Relaxed structures: F-43m ZnS(111)A on P-3m1 HfS2(0001)

4 cells of ZnS(111)A on 4 of HfS2(0001), with [01-1] along [11-20]; the film is strained by −4.4% and −4.4% in the plane and +3.0% along its normal. The learned potential PET-MAD placed the film on the substrate, for up to three pairs of terminations. DFT then relaxed up to 6 Å on each side of the interface, with the rest of the substrate held and the rest of the film rigid, and the same atoms of each slab alone.

The interface (16 Hf, 64 S and 32 Zn atoms), relaxed in r2SCAN+rVV10:
112
Lattice="7.2596 0 0 -3.6298 6.287 0 0 0 60.48" pbc="T T F"
S 1.813 1.04 6.831
S 5.443 1.04 6.831
S -0.002 4.183 6.831
S 3.628 4.183 6.831
Hf 1.81 3.13 8.266
Hf 5.439 3.13 8.266
Hf -0.005 6.273 8.266
Hf 3.624 6.273 8.266
S -0.003 2.088 9.701
S 3.626 2.088 9.701
S -1.818 5.232 9.701
S 1.812 5.232 9.701
S 1.815 1.048 12.712
S 5.445 1.048 12.712
S 0 4.191 12.712
S 3.63 4.191 12.712
Hf 0 0 14.148
Hf 3.63 0 14.148
Hf -1.815 3.143 14.148
Hf 1.815 3.143 14.148
S 0 2.096 15.584
S 3.63 2.096 15.584
S -1.815 5.239 15.584
S 1.815 5.239 15.584
S 1.815 1.048 18.597
S 5.445 1.048 18.597
S 0 4.191 18.597
S 3.63 4.191 18.597
Hf 0 0 20.033
Hf 3.63 0 20.033
Hf -1.815 3.143 20.033
Hf 1.815 3.143 20.033
S 0 2.096 21.469
S 3.63 2.096 21.469
S -1.815 5.239 21.469
S 1.815 5.239 21.469
S -0.087 4.189 24.311
S 1.623 0.986 24.543
S 5.462 0.987 24.545
S 3.543 4.309 24.545
Hf 1.717 3.147 25.764
Hf 5.368 3.149 25.767
Hf -0.088 6.272 25.763
Hf 3.54 6.285 26.354
S -0.087 2.337 27.294
S -1.694 5.118 27.295
S 1.515 5.115 27.292
S 3.541 2.094 27.4
S 3.533 6.284 28.993
Zn 3.53 2.092 29.962
Zn -0.1 1.854 30.454
Zn -2.121 5.354 30.455
Zn 1.922 5.355 30.454
S 3.53 0.019 30.974
S 1.735 3.128 30.974
S 5.324 3.128 30.975
S 3.529 6.283 31.852
Zn 3.522 0 33.367
Zn 1.711 3.137 33.367
Zn 5.333 3.138 33.368
Zn 3.521 6.283 34.06
S -0.108 4.188 34.291
S 1.801 1.098 34.445
S 5.242 1.099 34.445
S 3.522 4.079 34.445
Zn 1.704 1.044 36.726
Zn 5.334 1.044 36.726
Zn -0.111 4.188 36.726
Zn 3.519 4.188 36.726
S -0.111 2.092 37.613
S 3.519 2.092 37.613
S -1.925 5.235 37.613
S 1.704 5.235 37.613
Zn -0.11 2.092 39.92
Zn 3.519 2.092 39.92
Zn -1.925 5.235 39.92
Zn 1.704 5.235 39.92
S 1.704 3.14 40.807
S 5.334 3.14 40.807
S -0.111 6.283 40.807
S 3.519 6.283 40.807
Zn 1.704 3.14 43.114
Zn 5.334 3.14 43.114
Zn -0.11 6.283 43.114
Zn 3.519 6.283 43.114
S 1.704 1.044 44.001
S 5.334 1.044 44.001
S -0.111 4.188 44.001
S 3.519 4.188 44.001
Zn 1.704 1.044 46.308
Zn 5.334 1.044 46.308
Zn -0.111 4.188 46.308
Zn 3.519 4.188 46.308
S -0.111 2.092 47.195
S 3.519 2.092 47.195
S -1.925 5.235 47.195
S 1.704 5.235 47.195
Zn -0.112 2.089 49.506
Zn 3.519 2.075 49.5
Zn -1.911 5.242 49.499
Zn 1.689 5.24 49.499
S 1.718 3.146 50.396
S 5.319 3.148 50.398
S -0.111 6.282 50.367
S 3.519 6.262 50.395
Zn -0.113 0.372 52.654
Zn 1.374 2.947 52.657
Zn -1.6 2.95 52.656
Zn -0.113 6.284 52.686
S 1.745 1.016 53.678
S 5.292 1.02 53.674
S -0.112 4.236 53.675

The strained slab of F-43m ZnS(111)A alone (32 S and 32 Zn atoms), relaxed in r2SCAN+rVV10:
64
Lattice="7.2596 0 0 -3.6298 6.287 0 0 0 38.4" pbc="T T F"
S 3.508 6.282 6.698
Zn -0.121 1.726 8.304
Zn -2.252 5.417 8.304
Zn 2.006 5.421 8.305
Zn 3.506 2.096 8.875
S -1.843 3.193 9.038
S 1.598 3.195 9.036
S -0.124 6.182 9.035
S 3.508 6.283 9.828
Zn 1.661 3.156 11.422
Zn 5.352 3.157 11.423
Zn -0.121 6.248 11.42
Zn 3.51 6.284 12.038
S -0.122 4.188 12.393
S 1.784 1.096 12.459
S 5.233 1.096 12.459
S 3.506 4.083 12.459
Zn 1.69 1.042 14.751
Zn 5.32 1.042 14.751
Zn -0.124 4.186 14.751
Zn 3.505 4.186 14.751
S -0.125 2.09 15.637
S 3.505 2.09 15.637
S -1.94 5.234 15.637
S 1.69 5.234 15.637
Zn -0.125 2.09 17.944
Zn 3.505 2.09 17.944
Zn -1.939 5.234 17.944
Zn 1.69 5.234 17.944
S 1.69 3.138 18.831
S 5.32 3.138 18.831
S -0.125 6.281 18.831
S 3.505 6.281 18.831
Zn 1.69 3.138 21.138
Zn 5.32 3.138 21.138
Zn -0.124 6.282 21.138
Zn 3.505 6.282 21.138
S 1.69 1.042 22.025
S 5.32 1.042 22.025
S -0.125 4.186 22.025
S 3.505 4.186 22.025
Zn 1.69 1.042 24.332
Zn 5.32 1.042 24.332
Zn -0.124 4.186 24.332
Zn 3.505 4.186 24.332
S -0.125 2.09 25.219
S 3.505 2.09 25.219
S -1.94 5.234 25.219
S 1.69 5.234 25.219
Zn -0.126 2.087 27.53
Zn 3.505 2.073 27.525
Zn -1.924 5.24 27.523
Zn 1.675 5.239 27.523
S 1.704 3.144 28.42
S 5.305 3.146 28.422
S -0.125 6.28 28.391
S 3.505 6.26 28.419
Zn -0.127 0.37 30.678
Zn -1.614 2.949 30.68
Zn 1.36 2.946 30.681
Zn -0.127 6.282 30.71
S 1.731 1.014 31.702
S 5.278 1.018 31.698
S -0.126 4.235 31.699
